Relaxed point defects in Ca3MoO6 (R-3)

Each is one defect in a periodic cell, named by the atoms that it adds and removes. Nearby atoms may have rearranged, and its site needn't be the most stable one. Unless it was free, the lattice is the bulk crystal's, which may come from another functional.

One interstitial S atom (Ca24Mo8O48S, charge +1, atomic moments summing to 0.8 μB), loosely relaxed in r2SCAN:
81
Lattice="0 0 -10.9386 -9.3468 5.3964 -3.6462 9.3468 5.3964 -3.6462" pbc="T T T"
O 0.641 9.381 -17.186
Ca -1.58 8.902 -16.602
Mo 4.672 8.081 -16.389
O 5.305 6.574 -15.351
O -4.079 6.582 -15.35
O 3.102 8.308 -15.293
S -0.328 8.566 -14.339
O -0.944 10.068 -14.241
O -1.562 5.525 -13.463
O 7.804 5.703 -13.528
O 0.573 3.92 -13.425
O 0.918 6.55 -13.41
Ca -3.83 5.879 -13.183
Ca 5.52 5.934 -13.18
Ca 2.303 8.438 -13.143
Ca -1.482 3.487 -12.319
Ca -7.046 5.038 -12.276
Ca 2.33 5.05 -12.322
O -5.636 6.862 -12.083
O 3.697 6.865 -12.082
Ca -0.918 7.259 -12.104
O -3.113 7.861 -12.1
O 5.762 3.916 -11.831
O 0.433 9.317 -11.783
O 3.088 2.921 -11.669
O -3.674 3.963 -11.704
Mo 0.036 0.054 -10.956
Mo -4.659 8.093 -10.975
Mo 4.644 8.069 -10.931
O -0.962 4.108 -10.152
O 1.59 5.183 -10.145
O -7.7 5.291 -10.04
O -0.604 6.898 -10.004
O -4.069 6.616 -9.867
O 0.956 1.234 -9.799
O 5.243 6.61 -9.825
O 3.098 8.273 -9.804
Ca 6.181 4.488 -9.638
Ca 2.353 3.039 -9.515
Ca -3.21 4.494 -9.529
Ca 0.838 8.592 -9.471
Mo 0.019 5.341 -9.024
Ca -2.374 7.688 -8.754
Ca 3.225 6.231 -8.669
Ca -6.017 6.283 -8.668
Ca -0.876 2.138 -8.616
O 4.134 4.117 -8.475
O -3.144 2.465 -8.395
O -5.259 4.123 -8.408
O -1.008 9.513 -8.307
O 7.754 5.611 -8.105
O 0.658 3.841 -8.044
O -1.6 5.522 -8.016
O 1.005 6.612 -7.977
O -3.201 7.727 -6.656
O -5.712 6.769 -6.476
O 3.681 6.793 -6.486
O -0.558 1.665 -6.374
O 3.176 2.914 -6.164
O 5.64 3.895 -6.181
O -3.767 3.882 -6.119
Ca 0.943 3.311 -5.887
Ca -2.376 5.667 -5.871
Ca 7.017 5.697 -5.886
Ca 1.482 7.26 -5.809
Mo -4.704 8.055 -5.465
Mo 0.109 0.231 -5.313
Ca -2.401 2.351 -5.035
Ca -5.57 4.841 -5.031
Ca 3.836 4.867 -5.033
O -0.594 6.75 -4.859
O -0.942 4.126 -4.772
O -7.829 5.186 -4.843
O 1.563 5.179 -4.715
O 1.062 1.39 -4.301
Mo -0.011 5.305 -3.625
O -3.077 2.457 -2.864
O -5.319 4.169 -2.85
O 4.032 4.168 -2.856
Ca 1.506 1.883 -2.14
O -0.56 1.404 -1.225

One interstitial S atom (Ca24Mo8O48S, charge +3, atomic moments summing to 0.8 μB), loosely relaxed in r2SCAN:
81
Lattice="0 0 -10.9386 -9.3468 5.3964 -3.6462 9.3468 5.3964 -3.6462" pbc="T T T"
O 0.486 9.446 -17.1
Ca -1.471 8.87 -15.987
O 3.102 8.363 -15.436
O 5.367 6.475 -14.987
O -0.944 9.507 -13.853
O 4.08 4.216 -13.661
O 7.442 5.902 -13.712
O 0.596 3.964 -13.488
O -1.533 5.631 -13.486
O 0.944 6.622 -13.483
Ca -3.781 6.025 -13.204
Ca 2.342 8.419 -13.236
Mo 0.034 10.771 -12.795
Ca 5.353 5.719 -12.497
Ca -1.399 3.601 -12.43
Ca 2.239 5.046 -12.317
Ca -7.094 5.132 -12.304
Ca -0.852 7.566 -12.347
O -5.635 6.867 -12.06
O 3.573 6.926 -11.996
O -3.114 7.863 -12.009
O -3.728 3.943 -11.781
O 3.071 2.821 -11.709
O 0.632 9.296 -11.722
O 5.71 3.77 -11.551
Mo -4.678 8.085 -10.902
S -2.651 1.65 -10.835
O -0.947 4.11 -10.204
O -7.715 5.169 -10.183
O -0.595 6.88 -10.171
O 1.64 5.175 -10.145
O 5.267 6.567 -9.956
O 0.83 1.215 -9.837
O -4.084 6.637 -9.797
O 3.19 8.305 -9.692
Ca -3.197 4.541 -9.556
Ca 0.916 8.504 -9.601
Ca 2.358 3.034 -9.541
Ca 6.172 4.487 -9.444
Mo 0.021 5.389 -9.123
Ca -6.125 6.229 -8.745
Ca 3.253 6.195 -8.674
Ca -2.339 7.726 -8.696
Ca -0.854 2.291 -8.6
O -3.161 2.474 -8.416
O -5.262 4.126 -8.424
O 4.104 4.106 -8.402
O -0.891 9.572 -8.416
O 0.642 3.909 -8.052
O -1.586 5.575 -8.085
O 7.75 5.594 -8.117
O 1.023 6.685 -8.074
Mo -4.732 2.746 -7.266
O -5.621 6.808 -6.579
O -0.597 1.491 -6.531
O -3.07 7.889 -6.522
O 3.774 6.763 -6.412
O -3.686 3.882 -6.16
O 3.158 2.914 -6.108
O 5.634 3.918 -6.117
Ca 7.118 5.62 -6.04
Ca 0.889 3.213 -5.875
Ca -2.29 5.704 -5.921
Ca 1.443 7.225 -5.913
Mo -4.665 8.025 -5.459
Ca -5.459 4.936 -5.199
Ca -2.332 2.315 -5.099
Ca 3.826 4.799 -4.929
O -7.685 5.152 -4.856
O -0.952 4.153 -4.774
O 1.556 5.192 -4.793
O -0.568 6.825 -4.846
O 1.003 1.264 -4.451
O -4.026 6.515 -4.459
Mo -9.13 5.381 -3.845
Mo 0.008 5.409 -3.687
O -5.338 4.272 -3.016
O -3.113 2.382 -2.815
Ca 1.529 1.916 -2.363
Mo -4.769 2.9 -2.033
O -0.461 1.391 -1.259

One interstitial Mg atom (Ca24MgMo8O48, charge +2), loosely relaxed in r2SCAN:
81
Lattice="0 0 -10.9386 -9.3468 5.3964 -3.6462 9.3468 5.3964 -3.6462" pbc="T T T"
O 0.57 9.421 -16.744
Ca -1.643 8.71 -16.072
O 5.355 6.56 -15.358
O 3.157 8.285 -15.379
Mg -0.001 10.79 -15.235
O -0.947 9.563 -13.903
O 0.577 3.919 -13.484
O -1.512 5.61 -13.492
O 0.959 6.608 -13.524
Ca -3.742 5.938 -13.255
Ca 2.349 8.428 -13.264
O 7.871 5.59 -13.104
Ca 5.551 5.887 -13.149
Ca -1.455 3.59 -12.382
Ca -6.723 5.015 -12.428
Ca 2.303 5.058 -12.365
Ca -0.849 7.544 -12.394
O -5.55 6.904 -12.154
O 3.694 6.874 -12.11
O -3.093 7.917 -12.11
O -0.585 1.45 -11.814
O -3.672 3.987 -11.772
O 3.002 2.878 -11.712
O 5.595 3.917 -11.732
O 0.634 9.302 -11.693
Mo 4.629 8.105 -10.996
Mo 0 0.002 -10.804
O -0.983 4.238 -10.251
O -7.807 5.193 -10.254
O 1.601 5.225 -10.182
O -0.596 7.012 -10.167
O 5.243 6.658 -9.876
O -4.101 6.68 -9.845
O 3.106 8.335 -9.835
Ca 6.125 4.545 -9.617
Ca -3.269 4.583 -9.61
O 0.903 1.181 -9.455
Ca 2.321 3.045 -9.505
Ca 0.882 8.618 -9.458
Mo 0.015 5.485 -9.154
Mo -9.343 5.397 -8.914
Ca -0.98 2.465 -8.776
Ca -6.104 6.285 -8.743
Ca 3.231 6.27 -8.716
Ca -2.379 7.738 -8.736
O -3.201 2.535 -8.504
O -5.307 4.154 -8.466
O 4.106 4.157 -8.465
O -0.961 9.56 -8.165
O 0.597 3.991 -8.085
O -1.615 5.618 -8.125
O 0.993 6.756 -8.068
O 7.746 5.595 -8.041
Mo 4.704 2.732 -7.352
O -0.59 1.433 -6.611
O -3.179 7.82 -6.606
O -5.774 6.768 -6.517
O 3.726 6.794 -6.533
O 3.146 2.924 -6.229
O -3.734 3.902 -6.198
O 5.666 3.938 -6.192
Ca 0.877 3.218 -5.97
Ca -2.334 5.669 -5.964
Ca 1.474 7.261 -5.861
Ca 7.022 5.722 -5.812
Mo 4.743 8.039 -5.506
Ca -2.388 2.361 -5.1
Ca -5.51 4.861 -5.087
Ca 3.816 4.861 -5.072
O -0.593 6.75 -4.865
O -0.942 4.117 -4.82
O 1.549 5.159 -4.818
O -7.799 5.179 -4.521
O -4.056 6.586 -4.479
O 0.977 1.294 -4.399
Mo 0.014 5.354 -3.706
O -5.183 4.132 -2.957
O -2.978 2.406 -2.877
O 4.022 4.171 -2.888
Ca 1.444 1.851 -2.166
Mo 4.591 2.667 -1.86

One interstitial Mg atom (Ca24MgMo8O48, atomic moments summing to 1.8 μB), loosely relaxed in r2SCAN:
81
Lattice="0 0 -10.9386 -9.3468 5.3964 -3.6462 9.3468 5.3964 -3.6462" pbc="T T T"
O 0.585 9.414 -16.707
Ca -1.628 8.738 -16.086
O 5.353 6.555 -15.364
O 3.162 8.277 -15.376
Mo 9.334 5.395 -14.437
O -0.969 9.505 -13.919
O 0.586 3.926 -13.476
O -1.505 5.61 -13.48
O 0.972 6.608 -13.531
Ca 2.334 8.459 -13.254
Ca -3.736 5.932 -13.245
Ca 5.575 5.885 -13.147
O 7.844 5.601 -13.034
Ca -1.446 3.565 -12.372
Ca -6.739 5.018 -12.434
Ca 2.31 5.055 -12.369
Ca -0.831 7.582 -12.403
O -5.537 6.898 -12.157
O 3.699 6.877 -12.124
O -3.087 7.906 -12.098
O -0.634 1.46 -11.846
O -3.667 3.986 -11.757
O 2.997 2.882 -11.714
O 5.588 3.915 -11.729
O 0.664 9.264 -11.695
Mg -9.346 5.395 -11.555
Mo 4.63 8.106 -10.996
O -7.746 5.205 -10.275
O -0.992 4.24 -10.242
O 1.61 5.221 -10.183
O -0.598 6.99 -10.179
O 5.239 6.652 -9.884
O -4.106 6.687 -9.827
O 3.113 8.316 -9.837
Ca 6.16 4.548 -9.609
Ca -3.264 4.597 -9.598
Ca 2.315 3.024 -9.503
Ca 0.865 8.668 -9.468
O 0.929 1.186 -9.42
Mo 0.015 5.49 -9.15
Mo -9.342 5.393 -8.937
Ca -0.967 2.437 -8.791
Ca -6.151 6.284 -8.748
Ca 3.227 6.266 -8.722
Ca -2.361 7.767 -8.732
O -3.201 2.55 -8.51
O -5.303 4.164 -8.456
O 4.108 4.156 -8.478
O -0.978 9.56 -8.263
O 0.599 3.994 -8.084
O -1.617 5.63 -8.111
O 0.997 6.758 -8.07
O 7.691 5.599 -8.048
Mo 4.705 2.732 -7.35
O -0.621 1.477 -6.622
O -3.177 7.813 -6.599
O -5.764 6.774 -6.524
O 3.718 6.793 -6.537
O 3.141 2.935 -6.237
O -3.733 3.897 -6.189
O 5.647 3.943 -6.189
Ca 0.861 3.186 -5.958
Ca -2.343 5.671 -5.953
Ca 1.465 7.284 -5.861
Ca 7.063 5.716 -5.835
Mo 4.746 8.037 -5.503
Ca -2.364 2.329 -5.108
Ca -5.541 4.861 -5.082
Ca 3.814 4.864 -5.073
O -0.599 6.745 -4.866
O -0.951 4.119 -4.81
O 1.545 5.16 -4.828
O -7.759 5.145 -4.571
O -4.06 6.578 -4.467
O 0.988 1.34 -4.384
Mo 0.016 5.35 -3.7
O -5.172 4.135 -2.951
O -2.988 2.425 -2.882
O 4.022 4.18 -2.891
Ca 1.408 1.791 -2.15
Mo 4.586 2.662 -1.857

One interstitial Mg atom (Ca24MgMo8O48, charge +1, atomic moments summing to 0.9 μB), loosely relaxed in r2SCAN:
81
Lattice="0 0 -10.9386 -9.3468 5.3964 -3.6462 9.3468 5.3964 -3.6462" pbc="T T T"
Mo -0.008 10.782 -18.081
O 0.585 9.399 -16.71
Ca -1.635 8.724 -16.079
O 5.356 6.553 -15.363
O 3.164 8.283 -15.379
Mg -0.005 10.785 -15.23
O -0.959 9.531 -13.908
O 0.584 3.93 -13.484
O -1.506 5.611 -13.486
O 0.966 6.611 -13.53
Ca 2.343 8.445 -13.261
Ca -3.736 5.933 -13.249
O 7.844 5.602 -13.073
Ca 5.558 5.891 -13.149
Mo -0.005 10.789 -12.574
Ca -1.444 3.573 -12.376
Ca -6.739 5.014 -12.443
Ca 2.307 5.057 -12.368
Ca -0.84 7.564 -12.398
O -5.543 6.902 -12.156
O 3.693 6.876 -12.113
O -3.09 7.912 -12.104
O -0.574 1.478 -11.838
O -3.667 3.987 -11.765
O 3 2.882 -11.714
O 5.592 3.918 -11.731
O 0.654 9.287 -11.695
Mo 4.627 8.106 -10.995
O -7.788 5.198 -10.268
O -0.989 4.246 -10.245
O 1.603 5.222 -10.185
O -0.596 7.008 -10.166
O 5.24 6.655 -9.876
O -4.106 6.682 -9.837
O 3.108 8.324 -9.833
Ca 6.143 4.547 -9.613
Ca -3.269 4.588 -9.604
Ca 2.314 3.033 -9.507
Ca 0.877 8.649 -9.461
O 0.909 1.183 -9.441
Mo 0.015 5.486 -9.15
Ca -0.981 2.447 -8.79
Ca -6.134 6.282 -8.747
Ca 3.227 6.266 -8.719
Ca -2.374 7.746 -8.731
O -3.205 2.546 -8.506
O -5.308 4.161 -8.46
O 4.106 4.154 -8.47
O -0.961 9.533 -8.159
O 0.594 3.991 -8.085
O -1.617 5.624 -8.116
O 0.995 6.756 -8.071
O 7.72 5.6 -8.04
Mo 4.706 2.733 -7.349
O -0.606 1.449 -6.623
O -3.177 7.816 -6.601
O -5.76 6.778 -6.527
O 3.725 6.794 -6.537
O 3.144 2.93 -6.233
O -3.738 3.899 -6.19
O 5.666 3.941 -6.19
Ca 0.866 3.199 -5.962
Ca -2.341 5.67 -5.956
Ca 1.47 7.268 -5.86
Ca 7.062 5.726 -5.802
Mo 4.749 8.038 -5.505
Ca -2.375 2.344 -5.103
Ca -5.538 4.866 -5.086
Ca 3.818 4.864 -5.075
O -0.598 6.747 -4.867
O -0.949 4.118 -4.817
O 1.549 5.158 -4.825
O -7.79 5.178 -4.582
O -4.063 6.583 -4.471
O 0.98 1.31 -4.394
Mo 0.016 5.352 -3.707
O -5.171 4.133 -2.957
O -2.976 2.412 -2.878
O 4.023 4.177 -2.89
Ca 1.426 1.826 -2.169
Mo 4.589 2.667 -1.859

One interstitial Cl atom (Ca24ClMo8O48, charge -1), loosely relaxed in r2SCAN:
81
Lattice="0 0 -10.9386 -9.3468 5.3964 -3.6462 9.3468 5.3964 -3.6462" pbc="T T T"
Mo -4.66 8.072 -16.378
Ca -1.475 8.912 -15.971
O 5.342 6.548 -15.352
O -4.047 6.571 -15.347
Cl 0.947 8.602 -15.032
O 3.644 8.52 -14.91
Mo -0.018 5.366 -14.546
O -5.338 4.197 -13.737
O -1.117 9.655 -13.725
O 0.596 3.914 -13.444
O -1.533 5.636 -13.438
O 7.833 5.554 -13.424
O 0.945 6.496 -13.347
Ca -3.787 5.924 -13.159
Ca 5.556 5.893 -13.174
Ca 2.379 8.44 -12.954
Mo -4.628 2.738 -12.662
Ca -1.408 3.533 -12.377
Ca -0.872 7.625 -12.38
Ca 2.35 5.01 -12.339
Ca -6.969 5.075 -12.303
O -5.626 6.888 -12.059
O 3.754 6.835 -12.009
O -3.15 7.902 -12.036
O -3.478 4.117 -11.794
O 3.101 2.892 -11.662
O 5.671 3.964 -11.681
O 0.59 9.307 -11.704
O -0.998 4.033 -10.165
O 1.577 5.112 -10.202
O -0.659 6.843 -10.222
O -7.743 5.406 -10.033
O 0.957 1.141 -9.775
O -4.119 6.659 -9.775
O 3.11 8.293 -9.805
O 5.242 6.659 -9.729
Ca -3.266 4.515 -9.591
Ca 2.322 3.014 -9.504
Ca 6.088 4.565 -9.472
Ca 0.828 8.621 -9.521
Mo -0.04 5.347 -9.192
Ca -0.86 2.135 -8.676
Ca 3.205 6.266 -8.663
Ca -2.352 7.753 -8.703
Ca -6.147 6.293 -8.629
O -1.03 9.607 -8.553
O -3.138 2.477 -8.402
O 4.041 4.147 -8.391
O -5.222 4.168 -8.316
O 0.983 6.656 -8.199
O -1.615 5.593 -8.088
O 0.597 3.9 -8.05
O 7.721 5.671 -7.985
Mo 4.654 2.707 -7.255
Mo -0.009 10.758 -7.34
Mo -4.645 2.687 -7.243
O 0.548 9.191 -6.601
O -0.668 1.548 -6.482
O -5.65 6.805 -6.481
O -3.063 7.863 -6.511
O 3.584 6.907 -6.388
O 3.123 2.925 -6.122
O -3.737 3.879 -6.068
O 5.593 3.929 -6.141
Ca 1.282 7.039 -6.071
Ca 0.849 3.197 -5.853
Ca -2.363 5.665 -5.907
Ca 6.992 5.759 -5.871
Mo -0.031 0.069 -5.421
Ca -2.354 2.352 -4.967
Ca -5.571 4.855 -4.999
Ca 3.789 4.914 -5.025
O -7.806 5.226 -4.857
O 1.521 5.169 -4.773
O -0.698 6.673 -4.826
O -0.959 4.09 -4.717
O 0.919 1.349 -4.32
O 4.066 4.177 -2.856
O -3.049 2.509 -2.818
Ca 1.462 1.853 -2.21
O -0.585 1.423 -1.154

One interstitial Cl atom (Ca24ClMo8O48, charge +1), loosely relaxed in r2SCAN:
81
Lattice="0 0 -10.9386 -9.3468 5.3964 -3.6462 9.3468 5.3964 -3.6462" pbc="T T T"
O 0.679 9.359 -17.171
O -4.054 6.591 -15.374
O 5.284 6.585 -15.329
O 3.116 8.331 -15.292
Cl -0.093 9.456 -15.086
O 7.813 5.668 -13.55
O -0.885 9.522 -13.595
O -1.544 5.648 -13.466
O 0.921 6.691 -13.526
O 0.562 4.015 -13.443
Ca -3.798 5.913 -13.186
Ca 5.53 5.915 -13.167
Ca 2.357 8.477 -13.125
Mo -4.668 2.7 -12.744
Ca -1.454 3.574 -12.38
Ca 2.292 5.102 -12.381
Ca -0.838 7.54 -12.293
Ca -6.98 5.071 -12.244
O -5.629 6.894 -12.138
O 3.711 6.876 -12.071
O -3.102 7.902 -12.102
O 5.876 3.859 -11.937
O 3.117 2.971 -11.674
O -3.654 3.981 -11.728
O 0.683 9.369 -11.557
Mo 0.038 0.1 -10.98
Mo 4.671 8.062 -10.91
O -0.95 4.048 -10.166
O 1.612 5.171 -10.17
O -0.565 6.858 -10.169
O -7.623 5.3 -9.911
O -4.089 6.599 -9.94
O 0.958 1.216 -9.792
O 5.277 6.581 -9.824
O 3.134 8.252 -9.777
Ca 6.131 4.453 -9.723
Ca -3.198 4.466 -9.555
Ca 2.342 3.05 -9.533
Ca 0.867 8.543 -9.411
Mo 0.02 5.332 -9.11
Ca -2.357 7.649 -8.917
Ca 3.234 6.22 -8.666
Ca -0.863 2.109 -8.594
Ca -5.966 6.318 -8.619
O 4.126 4.121 -8.515
O -3.118 2.447 -8.383
O -5.199 4.134 -8.368
O -1.005 9.478 -8.282
O 0.631 3.843 -8.06
O -1.612 5.562 -8.106
O 0.982 6.6 -8.012
O 7.866 5.613 -7.927
Mo 4.67 2.712 -7.349
O -3.342 7.631 -6.827
O 3.689 6.81 -6.493
O -0.526 1.447 -6.384
O -5.775 6.736 -6.416
O 3.167 2.923 -6.191
O 5.623 3.904 -6.194
O -3.744 3.841 -6.074
Ca -1.62 8.743 -6.005
Ca 0.903 3.277 -5.882
Ca -2.375 5.615 -5.944
Ca 6.975 5.705 -5.81
Ca 1.494 7.248 -5.833
Mo -4.708 8.035 -5.501
Mo 0.194 0.192 -5.116
Ca -2.359 2.3 -5.014
Ca -5.565 4.835 -5.023
Ca 3.812 4.871 -5.032
O -0.65 6.744 -4.931
O -0.96 4.117 -4.765
O -7.842 5.194 -4.831
O 1.544 5.193 -4.764
O 1.114 1.49 -4.255
Mo -0.046 5.434 -3.695
O -3.068 2.447 -2.853
O 4.026 4.175 -2.861
O -5.302 4.188 -2.845
Ca 1.494 1.968 -2.111
O -0.57 1.436 -1.203

One interstitial Cl atom (Ca24ClMo8O48, charge +3), loosely relaxed in r2SCAN:
81
Lattice="0 0 -10.9386 -9.3468 5.3964 -3.6462 9.3468 5.3964 -3.6462" pbc="T T T"
Mo 0.098 10.472 -18.011
O 0.67 9.152 -16.939
Mo 4.565 8.139 -16.227
Ca -1.502 8.763 -15.872
O -4.078 6.555 -15.34
O 3.083 8.259 -15.219
Mo 0.127 5.562 -14.437
O -0.921 9.454 -13.807
O -5.326 4.173 -13.712
O -1.489 5.858 -13.492
O 0.624 4.091 -13.386
O 1.007 6.734 -13.413
O 7.902 5.418 -13.338
Ca -3.83 5.942 -13.197
Ca 5.62 5.877 -13.19
Ca 2.341 8.503 -13.036
Ca 2.444 5.048 -12.248
Ca -6.979 5.069 -12.212
O 3.754 6.882 -12.189
Ca -0.906 7.709 -12.224
Ca -1.311 4.159 -12.086
O -5.629 6.848 -12.042
O -3.155 7.859 -12.043
Cl -0.81 1.693 -11.926
O -3.583 3.956 -11.771
O 3.071 2.893 -11.688
O 5.664 3.932 -11.704
O 0.625 9.323 -11.647
Mo 4.632 8.052 -10.962
Mo -4.682 8.054 -10.901
O 1.578 5.145 -10.133
O -7.692 5.159 -10.109
O -0.623 6.822 -10.137
O -1.004 4.081 -9.956
O 5.162 6.552 -9.882
O 0.984 1.072 -9.773
O -4.074 6.621 -9.782
O 3.109 8.268 -9.842
Ca 6.082 4.462 -9.552
Ca 2.347 3.005 -9.505
Ca 0.864 8.567 -9.532
Ca -3.191 4.518 -9.411
Mo -9.318 5.379 -9.113
Mo 0.027 5.38 -8.986
Ca -0.82 2.125 -8.735
Ca -6.104 6.234 -8.652
Ca 3.237 6.219 -8.682
Ca -2.341 7.731 -8.654
O -5.228 4.118 -8.441
O 4.08 4.103 -8.371
O -0.935 9.585 -8.375
O -3.08 2.421 -8.345
O 7.703 5.57 -8.184
O 0.668 3.895 -7.976
O 1.034 6.704 -8.038
O -1.557 5.631 -7.946
O -0.496 1.452 -6.589
O -5.668 6.769 -6.485
O 3.82 6.879 -6.518
O -3.08 7.823 -6.492
O -3.765 3.875 -6.192
O 3.143 2.882 -6.102
O 5.624 3.876 -6.106
Ca 6.911 5.691 -6.1
Ca 1.52 7.076 -5.917
Ca 0.901 3.146 -5.828
Ca -2.427 5.68 -5.839
Ca -2.336 2.192 -5.477
Mo -4.676 8.062 -5.462
Ca -5.56 4.815 -5.007
Ca 3.834 4.822 -5.015
O -0.539 6.639 -4.902
O 1.512 5.105 -4.734
O -7.865 5.155 -4.723
O -1.21 4.001 -4.475
O 5.388 6.639 -4.496
O 0.967 1.263 -4.385
O -3.009 2.61 -3.327
O -1.601 3.036 -3.32
O 4.078 4.174 -2.86
Ca 1.525 1.868 -2.251

One interstitial Cl atom (Ca24ClMo8O48, charge +5), loosely relaxed in r2SCAN:
81
Lattice="0 0 -10.9386 -9.3468 5.3964 -3.6462 9.3468 5.3964 -3.6462" pbc="T T T"
Mo 0.097 10.447 -17.955
O 0.656 9.166 -16.836
Mo -4.682 8.084 -16.349
Mo 4.475 8.062 -16.16
Ca -1.535 8.821 -15.751
O -4.105 6.569 -15.292
O 3.005 8.248 -15.181
Mo 0.147 5.588 -14.436
O -1.524 5.803 -13.569
O -1.13 9.706 -13.574
O 0.619 4.108 -13.394
O 0.955 6.756 -13.366
O 7.89 5.425 -13.32
Ca -3.837 5.935 -13.179
Ca 5.608 5.882 -13.127
Ca 2.334 8.451 -13
Ca -6.916 5.061 -12.292
Ca 2.438 5.042 -12.217
O 3.745 6.892 -12.178
Ca -0.967 7.718 -12.222
Ca -1.337 4.121 -12.147
O -3.19 7.894 -12.066
O -5.634 6.842 -12.044
Cl -0.798 1.703 -11.906
O -3.577 3.851 -11.823
O 3.048 2.897 -11.659
O 0.553 9.403 -11.666
O 5.625 3.967 -11.633
Mo -4.688 8.026 -10.89
Mo 4.526 8.096 -10.936
O -7.604 5.102 -10.149
O 1.583 5.18 -10.114
O -0.674 6.846 -10.137
O -1.009 4.134 -10.029
O 5.101 6.632 -9.858
O 3.032 8.315 -9.862
O 1.008 1.055 -9.772
O -4.058 6.574 -9.811
Ca 2.346 3.023 -9.486
Ca 5.932 4.543 -9.485
Ca 0.798 8.578 -9.536
Ca -3.182 4.478 -9.425
Mo -9.102 5.446 -9.233
Mo 0.008 5.401 -9.012
Ca -0.796 2.165 -8.881
Ca 3.192 6.24 -8.651
Ca -5.993 6.251 -8.589
Ca -2.362 7.663 -8.587
O -5.243 4.106 -8.491
O -3.045 2.43 -8.278
O 4.022 4.12 -8.278
O -0.94 9.525 -8.305
O 0.996 6.739 -8.06
O 0.639 3.895 -8.016
O 7.45 6.103 -8.026
O -1.556 5.581 -7.913
O -0.33 1.43 -6.714
O -5.668 6.784 -6.452
O 3.777 6.826 -6.455
O -3.068 7.856 -6.411
O -3.842 3.946 -6.206
Ca -2.274 2.327 -6.062
O 3.155 2.83 -6.063
O 5.628 3.804 -6.065
Ca 0.96 3.212 -5.891
Ca 1.455 7.076 -5.946
Ca 6.945 5.503 -5.844
Ca -2.441 5.719 -5.783
Ca 3.828 4.772 -4.988
Ca -5.589 4.861 -4.985
O -0.543 6.681 -4.87
O -7.899 5.124 -4.697
O 1.521 5.144 -4.723
O -1.08 3.836 -4.64
O 5.375 6.592 -4.476
O 0.985 1.273 -4.419
O -2.383 1.991 -3.765
O -1.28 2.92 -3.519
O -5.256 4.062 -2.799
O 4.07 4.176 -2.822
Ca 1.537 1.889 -2.23

One interstitial Cl atom (Ca24ClMo8O48, atomic moments summing to 0.9 μB), loosely relaxed in r2SCAN:
81
Lattice="0 0 -10.9386 -9.3468 5.3964 -3.6462 9.3468 5.3964 -3.6462" pbc="T T T"
Ca -1.531 8.941 -16.02
O -4.048 6.584 -15.36
O 5.311 6.552 -15.33
O 3.493 8.448 -15.022
Cl 0.802 8.756 -14.87
Mo 0.016 5.369 -14.548
O -1.226 9.727 -13.68
O 0.601 3.909 -13.473
O -1.521 5.626 -13.454
O 7.833 5.573 -13.456
O 0.969 6.499 -13.349
Ca -3.783 5.909 -13.172
Ca 5.545 5.896 -13.175
Ca 2.402 8.395 -12.942
Mo -4.634 2.728 -12.68
Ca -6.961 5.05 -12.384
Ca -0.887 7.591 -12.369
Ca -1.41 3.546 -12.35
Ca 2.357 4.999 -12.318
O -5.628 6.864 -12.068
O -3.157 7.899 -12.068
O 3.77 6.813 -11.989
O -3.532 4.082 -11.76
O 3.077 2.862 -11.695
O 5.641 3.972 -11.709
O 0.546 9.326 -11.705
O 1.594 5.137 -10.172
O -0.631 6.848 -10.207
O -0.981 4.042 -10.148
O -7.757 5.273 -10.133
O 0.956 1.159 -9.78
O -4.092 6.643 -9.803
O 3.113 8.3 -9.823
O 5.253 6.677 -9.694
Ca -3.224 4.507 -9.562
Ca 2.32 3.009 -9.516
Ca 5.967 4.536 -9.526
Ca 0.838 8.602 -9.502
Mo -0.023 5.35 -9.15
Mo 9.147 5.46 -8.954
Ca -0.856 2.126 -8.658
Ca -6.094 6.241 -8.678
Ca 3.19 6.265 -8.66
Ca -2.343 7.741 -8.712
O -1.004 9.586 -8.496
O -3.124 2.457 -8.386
O -5.207 4.137 -8.352
O 4.016 4.132 -8.387
O 0.609 3.88 -8.052
O -1.611 5.592 -8.078
O 0.973 6.649 -8.113
O 7.705 5.722 -7.873
Mo 4.657 2.688 -7.266
Mo 0.02 10.779 -7.345
Mo -4.628 2.679 -7.236
O -5.643 6.794 -6.53
O -3.066 7.868 -6.525
O 0.646 9.258 -6.528
O -0.667 1.544 -6.428
O 3.638 6.878 -6.435
O 5.604 3.914 -6.158
O 3.133 2.894 -6.127
O -3.725 3.91 -6.091
Ca 1.38 7.146 -5.987
Ca 0.864 3.217 -5.87
Ca -2.323 5.706 -5.891
Ca 6.965 5.753 -5.757
Mo -4.683 8.062 -5.473
Ca -5.562 4.866 -5.029
Ca 3.797 4.893 -5.04
Ca -2.39 2.416 -4.941
O -7.803 5.226 -4.889
O 1.54 5.191 -4.778
O -0.625 6.766 -4.803
O -0.946 4.142 -4.75
O 1.018 1.289 -4.447
O 4.048 4.168 -2.87
O -3.02 2.494 -2.788
O -5.302 4.177 -2.842
Ca 1.47 1.837 -2.271
O -0.553 1.436 -1.169
